Relaxed point defects in Si2AlCuAs4 (Pmn21)

Each is one defect in a periodic cell, named by the atoms that it adds and removes. Nearby atoms may have rearranged, and its site needn't be the most stable one. Unless it was free, the lattice is the bulk crystal's, which may come from another functional.

One Cu vacancy (Al8As32Cu7Si16), relaxed in r2SCAN:
63
Lattice="7.7035 6.7959 -6.4425 7.7035 -6.7959 -6.4425 -7.7035 -6.7959 -6.4425" pbc="T T T"
As 5.719 -5.672 -16.968
Si 5.777 -7.862 -16.112
Cu 3.86 -4.534 -16.076
Al 7.703 -4.508 -16.138
As 1.694 -7.969 -13.701
As 5.823 -7.926 -13.728
As 3.849 -4.557 -13.72
As 7.703 -4.499 -13.65
As 1.864 -1.131 -13.739
As 5.852 -1.121 -13.735
As 9.555 -1.121 -13.735
As 13.543 -1.131 -13.739
Al 3.775 -8.989 -12.905
Si 1.925 -5.768 -12.908
Si 5.78 -5.721 -12.896
Cu 0 -2.258 -12.852
Al 3.859 -2.229 -12.878
Al 11.548 -2.229 -12.878
Cu 7.703 -2.261 -12.838
As 0 -9.009 -10.631
As -2 -5.681 -10.519
As 2 -5.681 -10.519
As 5.719 -5.665 -10.51
As 0 -2.243 -10.495
As 7.703 -2.244 -10.491
As 1.984 1.124 -10.526
As 5.709 1.121 -10.507
As 9.698 1.121 -10.507
As 3.837 -9.082 -10.424
As 3.856 -2.286 -10.405
As 11.551 -2.286 -10.405
Si -1.888 -7.888 -9.681
Si 1.888 -7.888 -9.681
Si 5.769 -7.869 -9.679
Al 0 -4.579 -9.673
Si 1.927 -1.066 -9.669
Al 7.703 2.23 -9.65
Al 7.703 -4.562 -9.601
Cu -3.849 -4.535 -9.626
Cu 3.849 -4.535 -9.626
Si 5.779 -1.066 -9.624
Si 9.628 -1.066 -9.624
Cu 3.844 2.262 -9.633
As -3.863 -4.543 -7.27
As 3.863 -4.543 -7.27
As 6.01 -1.173 -7.259
As 1.88 -1.13 -7.286
As 3.855 2.239 -7.277
As 0 -4.505 -7.196
As 7.703 2.288 -7.178
As 7.703 -4.425 -7.131
Si -5.808 -5.721 -6.472
Si 5.808 -5.721 -6.472
Al 3.929 -2.193 -6.463
Si 5.778 1.027 -6.465
Si 1.923 1.075 -6.454
Si -1.933 -5.721 -6.449
Si 1.933 -5.721 -6.449
Cu 0 -2.256 -6.417
As 0 -2.242 -4.059
As 1.985 1.131 -4.068
As 3.866 -2.286 -3.982
Si 1.934 -1.073 -3.236
